Relaxed surfaces of Ge2Si6Se2Mg (P-3m1)

Miller indices refer to the conventional cell with roughly a = 3.9 Å, c = 18.0 Å. A slab's termination, or an adsorbate's site, needn't be the most stable one. Unless it was free, the lattice is the bulk crystal's, which may come from another functional.

A (10-14) slab (16 Ge, 8 Mg, 16 Se and 48 Si atoms), relaxed in r2SCAN+rVV10:
88
Lattice="7.8478 0 0 0 22.2616 0 0 0 24.2704" pbc="T T F"
Se 5.902 7.687 6.758
Se 1.972 7.339 6.886
Ge 6.45 15.037 6.967
Si 1.279 11.003 7.317
Si 1.319 0.646 7.6
Si 1.285 19.035 7.607
Ge 1.002 14.929 7.786
Si 6.903 11.15 7.869
Si 6.927 18.929 8.16
Mg 5.921 5.808 8.344
Mg 1.949 5.335 8.356
Si 1.87 8.977 8.447
Si 7.021 0.619 8.452
Si 5.92 9.112 8.5
Si 6.025 13.195 8.544
Si 1.879 12.866 8.623
Ge 5.988 16.81 8.709
Se 5.905 2.533 8.751
Se 1.964 2.628 8.766
Ge 1.87 16.997 8.806
Si 1.831 20.955 8.928
Si 5.969 20.854 9.021
Si 3.887 9.117 9.764
Ge 3.979 12.973 9.847
Se 3.987 5.313 9.909
Si 7.845 9.009 9.93
Se 7.806 5.388 9.969
Si 3.958 16.896 10.028
Ge 7.827 13.014 10.173
Si 3.87 20.768 10.174
Si 7.819 16.835 10.311
Si 0.067 20.726 10.463
Mg 3.926 2.709 10.656
Mg 0.038 2.857 10.704
Si 3.936 7.24 11.244
Si 3.957 10.972 11.214
Si 0.039 10.912 11.324
Si 7.779 7.204 11.412
Ge 3.923 14.908 11.413
Si 3.917 18.765 11.477
Se 3.937 0.285 11.637
Ge 7.799 14.908 11.709
Si 0.047 18.716 11.677
Se 7.812 0.384 11.771
Se 1.991 3.184 12.469
Se 5.88 3.228 12.554
Si 1.973 7.099 12.55
Ge 5.889 10.81 12.649
Si 5.817 7.029 12.744
Ge 2.025 11.012 12.656
Si 5.862 18.646 12.845
Si 2.014 14.93 12.903
Si 2.024 18.521 12.945
Si 5.786 14.839 12.979
Mg 2 0.698 13.477
Mg 5.853 0.817 13.561
Si 1.982 5.104 13.784
Si 1.978 8.995 13.919
Si 5.823 5.009 14.022
Si 5.905 8.911 14.164
Ge 5.848 12.705 14.175
Ge 1.965 12.955 14.22
Se 1.993 20.435 14.24
Si 5.816 16.804 14.307
Se 5.889 20.498 14.281
Si 2.028 16.695 14.457
Si 0.077 4.993 15.184
Si 3.804 4.762 15.295
Se 3.881 0.921 15.423
Se 7.822 0.978 15.502
Ge 0.122 8.94 15.453
Ge 3.86 8.903 15.462
Si 7.832 12.686 15.597
Si 3.961 12.897 15.651
Si 7.795 16.778 15.68
Si 1.054 2.921 15.782
Si 3.995 16.821 15.84
Mg 0.04 20.179 15.817
Mg 3.917 20.468 15.91
Si 2.917 6.784 16.048
Si 6.888 14.7 16.332
Si 0.703 6.827 16.532
Ge 2.869 10.917 16.484
Si 3.217 2.86 16.645
Si 4.664 14.782 16.878
Ge 0.432 10.799 17.145
Se 7.82 18.261 17.374
Se 3.884 18.465 17.388

A (01-11) slab (8 Ge, 4 Mg, 8 Se and 24 Si atoms), relaxed in r2SCAN+rVV10:
44
Lattice="3.9239 0 0 -1.962 17.9544 0 0 0 27.2026" pbc="T T F"
Ge 0 17.397 7.103
Se 1.962 6.577 7.545
Si 0 0.801 7.623
Si 0 3.088 8.051
Si 1.962 4.443 8.477
Mg 0 8.066 8.628
Si 1.962 12.472 8.897
Se 1.962 10.139 9.093
Si 0 16.025 9.251
Si 0 13.566 9.669
Ge 0 1.377 10.124
Ge 1.962 16.814 10.408
Si 1.962 4.539 10.829
Si 1.962 2.248 11.174
Se 0 7.708 11.185
Si 0 5.479 11.766
Mg 1.962 9.424 11.765
Si 0 13.18 12.072
Se 0 10.946 12.658
Si 1.962 16.415 12.759
Si 1.962 14.083 13.08
Ge 1.962 1.847 13.488
Ge 0 17.394 13.714
Si 0 5.158 14.122
Si 0 2.826 14.443
Se 1.962 8.294 14.545
Si 1.962 6.061 15.131
Mg 0 9.816 15.438
Si 1.962 13.762 15.437
Se 1.962 11.533 16.017
Si 0 16.993 16.028
Si 0 14.702 16.374
Ge 0 2.427 16.794
Ge 1.962 17.864 17.079
Si 1.962 5.675 17.534
Si 1.962 3.216 17.952
Se 0 9.102 18.11
Si 0 6.769 18.306
Mg 1.962 11.174 18.575
Si 0 14.798 18.726
Si 1.962 16.153 19.152
Si 0 0.485 19.58
Se 0 12.664 19.658
Ge 1.962 1.844 20.1

A (01-12) slab (8 Ge, 4 Mg, 8 Se and 24 Si atoms), relaxed in r2SCAN+rVV10:
44
Lattice="3.9239 0 0 0 18.8945 0 0 0 24.9379" pbc="T T F"
Ge 0 1.251 6.887
Se 0 7.696 6.878
Si 0 13.306 7.436
Si 1.962 4.484 7.756
Mg 1.962 9.197 7.803
Si 1.962 16.635 7.92
Si 1.962 2.19 7.992
Si 0 5.728 8.032
Se 0 11.083 8.075
Ge 0 17.944 8.065
Si 1.962 14.335 8.243
Ge 1.962 2.39 10.414
Si 0 5.74 10.431
Se 1.962 8.939 10.379
Si 0 17.823 10.525
Si 1.962 14.5 10.615
Mg 0 10.693 10.804
Si 0 3.519 11.207
Si 1.962 6.811 11.238
Ge 1.962 0.084 11.318
Si 0 15.622 11.343
Se 1.962 12.364 11.43
Se 0 10.198 13.508
Ge 0 3.583 13.62
Si 1.962 6.939 13.595
Si 1.962 0.148 13.731
Si 0 15.751 13.7
Mg 1.962 11.869 14.134
Si 0 8.061 14.323
Si 1.962 4.738 14.413
Ge 0 1.277 14.524
Si 1.962 16.822 14.507
Se 0 13.623 14.559
Si 0 8.227 16.695
Si 0 1.477 16.946
Ge 1.962 4.618 16.873
Se 1.962 11.478 16.863
Si 1.962 16.834 16.906
Si 0 5.927 17.018
Mg 0 13.365 17.135
Si 0 18.077 17.182
Si 1.962 9.255 17.501
Ge 1.962 2.416 18.051
Se 1.962 14.865 18.06

A (01-14) slab (24 Ge, 12 Mg, 24 Se and 72 Si atoms), relaxed in r2SCAN+rVV10:
132
Lattice="7.8478 0 0 0 22.2616 0 0 0 30.5498" pbc="T T F"
Se 4.052 6.291 7.101
Se 7.72 6.291 7.101
Si 0.017 17.532 7.206
Si 3.907 17.532 7.206
Mg 1.962 7.376 7.833
Ge 1.962 18.396 8.274
Ge 5.886 18.375 8.253
Si 5.886 14.471 8.356
Ge 0.005 0.447 8.592
Ge 3.919 0.447 8.592
Si 1.962 14.732 8.929
Si 4.011 15.845 8.871
Si 7.761 15.845 8.871
Si 3.943 5.178 9.036
Si 7.829 5.178 9.036
Si 1.962 1.646 9.11
Si 5.886 1.629 9.098
Si 1.962 3.899 9.373
Si 5.886 3.88 9.399
Se 5.886 9.123 9.669
Se 1.962 9.209 9.741
Se 1.962 12.652 9.768
Se 5.886 12.714 9.888
Mg 4.033 10.865 10.131
Mg 7.739 10.865 10.131
Si 5.886 19.783 10.146
Si 1.962 19.78 10.175
Ge -0.001 21.099 10.436
Ge 3.925 21.099 10.436
Si 3.936 6.379 11.06
Si 7.835 6.379 11.06
Si 0.022 16.637 11.145
Si 3.902 16.637 11.145
Si 5.886 7.649 11.432
Si 1.962 7.599 11.479
Si 1.962 17.926 11.614
Si 5.886 17.902 11.568
Ge 1.962 3.291 11.801
Ge 5.886 3.307 11.821
Si 0.008 4.528 12.451
Si 3.916 4.528 12.451
Mg 1.962 13.09 12.646
Mg 5.886 13.108 12.581
Se 0.005 14.87 12.606
Se 3.919 14.87 12.606
Si 3.926 22.023 12.648
Si 7.845 22.023 12.648
Se 0.007 11.312 12.672
Se 3.917 11.312 12.672
Ge 1.962 1.104 13.029
Ge 5.886 1.111 13.034
Si 1.962 8.362 13.749
Si 5.886 8.35 13.722
Si 5.886 18.833 13.761
Si 1.962 18.852 13.785
Si 3.929 20.157 14.124
Si 7.843 20.157 14.124
Si 3.933 9.594 14.199
Si 7.839 9.594 14.199
Ge 0.001 5.208 14.701
Ge 3.923 5.208 14.701
Si 1.962 6.487 15.195
Si 5.886 6.489 15.186
Se 1.962 13.462 15.287
Se 5.886 13.452 15.276
Mg 3.929 15.281 15.275
Mg 7.843 15.281 15.275
Se 1.962 17.099 15.263
Se 5.886 17.11 15.274
Si 1.962 1.813 15.354
Si 5.886 1.81 15.364
Ge 0.001 3.092 15.849
Ge 3.923 3.092 15.849
Si 3.929 10.405 16.425
Si 7.843 10.405 16.425
Si 3.933 20.967 16.351
Si 7.839 20.967 16.351
Si 1.962 11.709 16.765
Si 5.886 11.728 16.788
Si 1.962 22.199 16.801
Si 5.886 22.211 16.828
Ge 1.962 7.196 17.521
Ge 5.886 7.189 17.516
Si 3.926 8.539 17.902
Si 7.845 8.539 17.902
Se 0.005 15.691 17.944
Se 3.919 15.691 17.944
Mg 1.962 17.471 17.904
Se 0.007 19.249 17.878
Se 3.917 19.249 17.878
Mg 5.886 17.453 17.969
Si 0.008 3.772 18.099
Si 3.916 3.772 18.099
Ge 1.962 5.009 18.749
Ge 5.886 4.993 18.728
Si 1.962 12.636 18.936
Si 5.886 12.659 18.982
Si 1.962 0.701 19.071
Si 5.886 0.65 19.118
Si 0.022 13.924 19.405
Si 3.902 13.924 19.405
Si 3.936 1.921 19.489
Si 7.835 1.921 19.489
Ge -0.001 9.462 20.114
Ge 3.925 9.462 20.114
Si 1.962 10.781 20.375
Si 5.886 10.778 20.404
Mg 4.033 19.697 20.419
Mg 7.739 19.697 20.419
Se 5.886 17.847 20.662
Se 1.962 17.909 20.782
Se 1.962 21.352 20.809
Se 5.886 21.439 20.881
Si 1.962 4.401 21.177
Si 5.886 4.42 21.151
Si 1.962 6.654 21.439
Si 3.943 3.121 21.514
Si 7.829 3.121 21.514
Si 5.886 6.67 21.452
Si 1.962 15.83 21.621
Si 4.011 14.716 21.679
Si 7.761 14.716 21.679
Ge 0.005 7.853 21.958
Ge 3.919 7.853 21.958
Si 5.886 16.09 22.194
Ge 1.962 12.165 22.276
Ge 5.886 12.187 22.297
Mg 1.962 0.923 22.717
Si 0.017 13.029 23.344
Si 3.907 13.029 23.344
Se 4.052 2.009 23.449
Se 7.72 2.009 23.449

A (11-23) slab (12 Ge, 6 Mg, 12 Se and 36 Si atoms), relaxed in r2SCAN+rVV10:
66
Lattice="6.7964 0 0 3.3982 18.5864 0 0 0 26.4593" pbc="T T F"
Se 2.441 9.892 6.987
Si 4.609 12.868 7.921
Ge 3.545 17.582 8.015
Si 2.682 11.663 8.274
Mg 3.459 8.335 8.71
Si 2.016 2.842 8.833
Se 5.844 9.131 8.782
Si 4.402 15.166 8.845
Si 1.832 0.466 8.946
Ge 6.596 15.583 9.534
Si 5.564 11.305 9.608
Si 4.092 3.466 9.719
Se 4.409 5.741 9.683
Si 7.858 11.94 9.965
Ge 6.979 17.893 9.997
Si 9.29 18.545 10.093
Mg 6.559 7.313 10.558
Si 7.996 14.151 10.733
Si 5.746 2.216 10.868
Se 2.176 8.429 10.908
Ge 3.427 15.009 11.025
Si 1.184 3.024 11.058
Si 2.213 10.648 11.613
Se 1.073 5.246 11.722
Si 4.512 11.303 11.748
Ge 3.413 17.288 11.888
Si 5.677 18.057 12.054
Mg 3.339 6.48 12.279
Si 4.542 13.532 12.5
Si 2.283 1.723 12.743
Ge 6.787 14.319 12.814
Se 5.569 7.84 12.882
Si 4.586 2.291 12.976
Si 5.608 10.083 13.483
Se 4.625 4.533 13.578
Ge 6.806 16.641 13.645
Si 7.912 10.651 13.716
Si 9.051 17.428 13.959
Mg 6.855 5.894 14.18
Si 7.916 12.902 14.406
Ge 3.383 13.672 14.571
Si 5.682 1.07 14.711
Se 2.325 7.128 14.737
Si 1.185 1.725 14.846
Si 2.214 9.349 15.401
Ge 3.37 15.951 15.434
Se 1.222 3.944 15.552
Si 4.449 10.158 15.591
Si 5.597 16.809 15.727
Mg 3.635 5.06 15.901
Si 4.303 12.414 16.366
Si 2.337 0.433 16.494
Ge 6.614 13.067 16.463
Si 6.102 8.908 16.74
Se 5.786 6.632 16.776
Si 4.631 1.069 16.851
Ge 6.997 15.376 16.925
Si 8.362 11.907 17.513
Si 8.179 9.531 17.627
Si 9.191 15.794 17.614
Se 4.35 3.243 17.677
Mg 6.735 4.038 17.749
Si 0.716 0.711 18.185
Ge 3.252 13.378 18.444
Si 8.984 18.092 18.539
Se 0.957 2.482 19.472

A (10-12) slab (16 Ge, 8 Mg, 16 Se and 48 Si atoms), relaxed in r2SCAN+rVV10 with the first 30 atoms held:
88
Lattice="7.8478 0 0 0 18.8945 0 0 0 27.003" pbc="T T F"
Si 0 13.744 11.716
Si 3.924 13.744 11.716
Se 1.962 4.88 11.941
Se 5.886 4.88 11.941
Se 0 7.903 11.892
Se 3.924 7.903 11.892
Si 1.962 17.933 12.117
Si 5.886 17.933 12.117
Si 0 10.038 12.715
Si 3.924 10.038 12.715
Si 1.962 1.236 12.964
Si 5.886 1.236 12.964
Ge 1.962 14.082 13.06
Ge 5.886 14.082 13.06
Mg 0 5.78 13.502
Mg 3.924 5.78 13.502
Ge 1.962 16.373 13.943
Ge 5.886 16.373 13.943
Si 1.962 10.324 14.039
Si 5.886 10.324 14.039
Si 0 1.522 14.288
Si 3.924 1.522 14.288
Si 1.962 12.522 14.886
Si 5.886 12.522 14.886
Se 0 3.658 15.111
Se 3.924 3.658 15.111
Se 1.962 6.68 15.063
Se 5.886 6.68 15.063
Si 0 16.711 15.287
Si 3.924 16.711 15.287
Ge 5.956 17.964 7.483
Mg 7.831 8.519 7.822
Si 1.261 13.138 7.82
Si 7.143 3.961 7.983
Ge 1.985 17.892 8.203
Si 6.857 13.365 8.337
Se 5.644 9.472 8.399
Se 3.98 6.138 8.53
Se 2.185 9.343 8.506
Si 5.945 15.526 8.522
Se 0.005 6.137 8.688
Si 1.924 15.314 8.654
Si 4.969 4.176 8.802
Si 4.087 0.017 8.854
Si 7.77 0.083 8.867
Si 1.923 11.448 9.465
Si 5.956 11.445 9.541
Si 7.812 2.387 9.709
Si 3.963 2.275 9.789
Ge 3.974 15.287 9.898
Ge 7.846 15.426 10.048
Mg 2.024 7.031 10.247
Mg 5.849 7.22 10.182
Si 3.921 11.594 10.816
Ge 3.916 17.541 10.829
Si 0.04 11.541 10.904
Ge 7.841 17.674 10.883
Si 1.949 2.719 11.061
Si 5.929 2.67 11.15
Si 5.849 8.899 15.87
Si 1.982 8.847 15.957
Si 3.909 0.003 16.077
Ge 3.924 12.724 16.207
Ge 7.847 12.794 16.168
Si 7.847 18.846 16.168
Mg 1.899 4.619 16.737
Mg 5.912 4.411 16.774
Ge 3.919 15.144 17.053
Ge 7.841 15.067 17.069
Si 7.818 9.281 17.223
Si 3.969 9.196 17.308
Si 2.007 0.034 17.476
Si 5.826 0.013 17.454
Si 6.82 7.365 18.19
Si 3.933 11.483 18.24
Si 7.816 11.52 18.171
Se 3.92 5.373 18.326
Se 7.781 5.371 18.465
Si 1.907 14.684 18.485
Si 5.933 14.68 18.488
Se 6.138 1.934 18.66
Se 1.756 1.979 18.669
Si 2.728 16.866 18.688
Si 5.106 16.858 18.681
Si 4.644 7.581 19.019
Mg 3.96 2.965 19.119
Ge 1.946 12.311 19.471
Ge 5.882 12.332 19.511

A (02-23) slab (14 Ge, 7 Mg, 14 Se and 42 Si atoms), relaxed in r2SCAN+rVV10 with the first 27 atoms held:
77
Lattice="3.9239 0 0 -1.962 36.7039 0 0 0 25.5113" pbc="T T F"
Si 0 3.205 10.833
Si 1.962 6.497 11.06
Mg 0 10.356 11.123
Si 1.962 14.215 11.187
Si 0 17.507 11.414
Ge 1.962 20.947 11.599
Se 1.962 12.017 11.822
Si 0 24.292 11.811
Si 0 15.244 12.068
Se 1.962 27.519 12.057
Ge 1.962 18.589 12.28
Si 0 22.029 12.465
Si 1.962 25.32 12.692
Mg 0 29.18 12.756
Si 1.962 33.039 12.819
Si 0 36.33 13.046
Ge 0 3.067 13.231
Si 1.962 6.412 13.443
Se 1.962 30.841 13.455
Se 0 9.639 13.689
Si 0 34.068 13.701
Ge 0 0.709 13.913
Si 1.962 4.149 14.097
Si 0 7.44 14.325
Mg 1.962 11.3 14.388
Si 0 15.159 14.451
Si 1.962 18.45 14.679
Se 0 7.263 6.887
Ge 1.962 35.042 7.133
Si 1.962 3.85 7.808
Si 0 33.74 7.772
Mg 1.962 8.796 7.86
Si 0 13.071 7.942
Si 0 5.208 7.952
Ge 0 20.03 7.98
Se 0 10.799 8.31
Se 0 26.536 8.515
Si 1.962 16.412 8.702
Si 1.962 14.083 8.788
Ge 0 17.717 8.975
Si 1.962 23.208 9.058
Si 1.962 20.9 9.154
Si 0 24.436 9.42
Mg 1.962 28.018 9.494
Si 0 32.186 9.621
Si 1.962 35.322 9.628
Ge 1.962 2.295 9.812
Se 0 29.872 9.821
Si 0 5.462 10.283
Se 1.962 8.682 10.425
Si 1.962 33.132 10.53
Ge 0 36.505 10.496
Ge 0 21.854 15.015
Si 1.962 25.228 14.982
Se 0 12.973 15.087
Si 1.962 16.193 15.228
Ge 0 19.361 15.7
Se 0 28.487 15.69
Si 1.962 23.037 15.883
Si 0 26.173 15.89
Mg 1.962 30.341 16.017
Si 0 33.924 16.092
Si 0 0.755 16.358
Ge 1.962 3.938 16.537
Si 1.962 35.151 16.453
Si 0 7.572 16.724
Si 0 5.243 16.809
Se 0 31.824 16.997
Se 1.962 10.856 17.201
Ge 1.962 1.625 17.532
Si 1.962 8.584 17.569
Si 1.962 16.447 17.559
Mg 0 12.859 17.651
Si 0 17.805 17.703
Si 0 24.62 17.74
Ge 1.962 23.317 18.379
Se 1.962 14.392 18.624

A (21-33) slab (18 Ge, 9 Mg, 18 Se and 54 Si atoms), relaxed in r2SCAN+rVV10:
99
Lattice="10.3817 0 0 0.7416 18.046 0 0 0 25.4328" pbc="T T F"
Se 2.409 10.094 7.037
Se 8.7 10.617 7.308
Si 8.972 3.006 7.463
Ge 3.82 17.82 7.52
Si 8.228 14.644 7.703
Se 0.58 6.52 7.925
Si 4.463 13.19 8.028
Si 2.463 12.028 8.059
Si 0.29 4.318 8.345
Mg 7.216 8.919 8.331
Si 5.131 3.565 8.385
Ge 9.86 16.248 8.374
Si 4.687 1.266 8.502
Ge 9.602 0.77 8.652
Si 8.77 12.422 8.707
Si 4.425 15.543 8.701
Mg 2.696 8.222 8.876
Si 7.421 3.997 9.059
Si 1.605 0.907 9.194
Se 7.392 6.416 9.323
Ge 6.751 15.735 9.319
Si 0.648 12.671 9.403
Se 5.091 9.442 9.533
Si 1.654 3.192 9.844
Ge 6.099 0.055 9.934
Si 5.109 11.773 9.919
Si 0.799 14.963 9.953
Mg 9.738 7.369 10.146
Si 3.829 3.991 10.3
Si 8.212 0.875 10.606
Se 3.671 6.302 10.613
Si 7.357 12.275 10.601
Ge 3.002 15.601 10.599
Se 1.325 9.087 10.862
Si 8.175 3.152 11.151
Ge 2.968 17.929 11.244
Si 1.384 11.379 11.291
Si 7.402 14.523 11.255
Mg 5.909 7.45 11.421
Si 4.486 0.55 11.722
Si 10.454 3.597 11.65
Si 3.653 11.958 11.793
Ge 9.641 15.212 11.804
Se 8.166 8.734 11.945
Se 10.445 5.865 12.099
Si 4.531 2.852 12.283
Si 8.112 10.999 12.447
Si 3.699 14.22 12.376
Ge 9.689 17.581 12.411
Mg 2.225 7.24 12.716
Si 6.719 3.482 12.986
Ge 5.884 14.946 13.022
Si 0.75 0.261 13.057
Si 10.3 11.629 13.15
Se 4.386 8.616 13.334
Se 6.665 5.747 13.487
Si 0.797 2.523 13.64
Ge 5.931 17.315 13.629
Si 10.345 13.931 13.711
Si 4.377 10.884 13.783
Mg 8.922 7.031 14.012
Si 3.065 3.101 14.142
Ge 2.223 14.598 14.188
Si 8.17 18.004 14.178
Si 6.656 11.328 14.282
Se 3.124 5.394 14.571
Si 7.474 2.206 14.832
Se 0.778 8.178 14.82
Si 6.619 13.606 14.827
Ge 2.189 16.926 14.834
Si 0.621 10.49 15.133
Mg 5.093 7.112 15.287
Si 9.722 2.708 15.513
Ge 8.732 14.426 15.499
Si 4.392 17.564 15.48
Si 2.795 11.289 15.589
Se 9.74 5.039 15.9
Si 3.802 1.81 16.03
Se 7.439 8.065 16.11
Ge 8.822 16.792 16.114
Si 2.844 13.574 16.238
Si 7.41 10.484 16.374
Mg 1.753 6.259 16.557
Si 6.061 2.059 16.726
Si 0.766 16.984 16.732
Ge 5.229 13.711 16.781
Si 10.144 13.215 16.93
Si 9.7 10.916 17.048
Mg 7.615 5.562 17.101
Si 4.159 10.163 17.088
Ge 5.713 16.278 17.059
Si 10.368 1.291 17.405
Si 1.987 2.453 17.374
Se 3.869 7.961 17.508
Si 7.345 17.883 17.73
Ge 1.371 14.706 17.913
Si 5.859 11.475 17.97
Se 6.131 3.864 18.124
Se 2.04 4.387 18.395

A (0001) slab (2 Ge, 1 Mg, 2 Se and 6 Si atoms), relaxed in r2SCAN+rVV10:
11
Lattice="3.9239 0 0 -1.962 3.3982 0 0 0 29.4951" pbc="T T F"
Ge 0 0 7.286
Si 0 2.265 7.959
Si 0 2.265 10.315
Si 1.962 1.133 11.052
Se 1.962 1.133 13.344
Mg 0 0 14.748
Se 0 2.265 16.151
Si 0 2.265 18.443
Si 1.962 1.133 19.18
Si 1.962 1.133 21.537
Ge 0 0 22.209

A (10-13) slab (8 Ge, 4 Mg, 8 Se and 24 Si atoms), relaxed in r2SCAN+rVV10 with the first 16 atoms held:
44
Lattice="3.9239 0 0 1.962 20.3652 0 0 0 25.6646" pbc="T T F"
Si 3.924 12.374 10.837
Si 3.924 8.557 11.247
Mg 3.924 4.229 11.361
Si 1.962 20.266 11.476
Si 1.962 16.449 11.886
Ge 1.962 12.498 12.218
Se 3.924 1.881 12.621
Si 1.962 8.634 12.6
Se 1.962 4.875 13.044
Si 1.962 18.488 13.064
Ge 1.962 14.623 13.447
Si 1.962 10.673 13.779
Si 1.962 6.856 14.189
Mg 1.962 2.528 14.303
Si 3.924 18.565 14.417
Si 3.924 14.748 14.827
Se 1.962 9.293 6.645
Ge 1.962 18.488 7.383
Si 3.924 0.442 7.948
Si 1.962 13.165 8.158
Si 1.962 10.701 8.423
Mg 1.962 7.636 8.488
Si 1.962 1.528 8.657
Si 3.924 18.217 8.849
Ge 3.924 14.108 9.185
Se 1.962 3.64 9.47
Si 3.924 10.366 9.729
Se 3.924 6.667 9.86
Si 3.924 20.086 10.232
Ge 3.924 16.339 10.401
Ge 3.924 10.783 15.263
Si 3.924 7.036 15.433
Se 1.962 0.089 15.804
Si 3.924 16.756 15.936
Se 3.924 3.116 16.195
Ge 3.924 13.014 16.479
Si 3.924 8.905 16.815
Si 3.924 5.229 17.008
Si 1.962 16.42 17.241
Mg 1.962 19.485 17.177
Si 1.962 13.956 17.507
Si 1.962 6.314 17.717
Ge 1.962 8.634 18.282
Se 1.962 17.829 19.019

A (12-33) slab (18 Ge, 9 Mg, 18 Se and 54 Si atoms), relaxed in r2SCAN+rVV10:
99
Lattice="10.3817 0 0 -0.7416 18.046 0 0 0 25.6419" pbc="T T F"
Se 1.133 7.479 7.304
Ge 8.434 16.41 7.516
Se 5.379 10.901 7.573
Ge 6.819 1.43 7.855
Si 5.274 13.07 8.02
Mg 3.058 9.201 8.083
Si 1.065 2.987 8.162
Si 7.227 14.41 8.174
Si 0.834 5.399 8.314
Si 9.148 2.366 8.488
Si 9.031 4.673 8.458
Si 1.255 13.186 8.465
Se 7.439 8.023 8.556
Si 3.854 16.24 8.83
Ge 6.133 17.053 8.794
Si 5.131 4.982 8.907
Mg 9.853 8.967 8.907
Se 1.385 10.861 9.031
Si 3.432 13.977 9.097
Ge 2.963 1.851 9.274
Si 7.269 5.877 9.367
Si 5.297 2.691 9.485
Si -0.288 16.406 9.561
Ge 1.983 17.458 9.734
Si 8.141 13.414 10.116
Mg 6.102 9.661 10.177
Si -0.007 14.174 10.242
Se 3.856 8.232 10.293
Se 8.243 11.145 10.277
Si 1.615 5.216 10.513
Si 3.874 5.918 10.657
Ge 9.724 1.969 10.806
Si 1.585 2.896 11.006
Si 6.668 16.784 11.119
Si 4.41 13.662 11.291
Ge 8.925 17.606 11.301
Se 0.025 8.521 11.394
Mg 2.228 10.031 11.528
Si 8.185 5.504 11.561
Se 4.5 11.397 11.61
Si 6.623 14.488 11.579
Ge 5.89 2.332 11.831
Si 0.034 6.281 11.872
Si 8.12 3.204 12.084
Si 2.838 17.068 12.088
Ge 5.051 17.988 12.382
Si 0.662 13.951 12.486
Se 6.694 8.809 12.674
Si 2.868 14.782 12.708
Mg 8.899 10.257 12.821
Si 4.547 5.732 12.934
Se 0.722 11.705 12.968
Si 6.754 6.564 13.156
Ge 2.365 2.526 13.259
Si 4.578 3.446 13.554
Si -0.705 17.311 13.558
Ge 2.267 0.137 13.811
Si 7.381 14.233 13.77
Se 2.916 9.117 14.032
Si 0.793 6.026 14.062
Mg 5.188 10.483 14.114
Si 9.613 15.01 14.081
Se 7.39 11.993 14.248
Ge 8.872 2.908 14.341
Si 3.006 6.852 14.351
Si 0.747 3.731 14.523
Si 5.83 17.618 14.636
Ge 8.814 0.499 14.835
Si 3.541 14.597 14.984
Si 5.801 15.298 15.129
Se 3.559 12.282 15.349
Si 7.422 6.341 15.4
Se 9.554 9.369 15.365
Si 9.656 7.1 15.526
Mg 1.314 10.853 15.465
Ge 5.432 3.057 15.908
Si 7.703 4.108 16.08
Si 2.118 17.823 16.157
Si 0.147 14.637 16.275
Ge 5.194 0.618 16.367
Si 3.983 6.538 16.545
Se 6.03 9.653 16.611
Mg 7.944 11.547 16.735
Si 2.285 15.532 16.734
Ge 1.282 3.461 16.848
Si 3.561 4.274 16.812
Se -0.024 12.491 17.086
Si 9.39 0.102 17.154
Si 6.16 7.328 17.177
Si 8.766 15.841 17.183
Si 6.581 15.115 17.328
Si 0.189 6.105 17.467
Si 6.351 17.527 17.48
Si 2.141 7.445 17.622
Mg 4.357 11.313 17.559
Ge 1.338 1.038 17.787
Ge 9.364 4.104 18.126
Se 2.037 9.613 18.069
Se 6.283 13.035 18.338
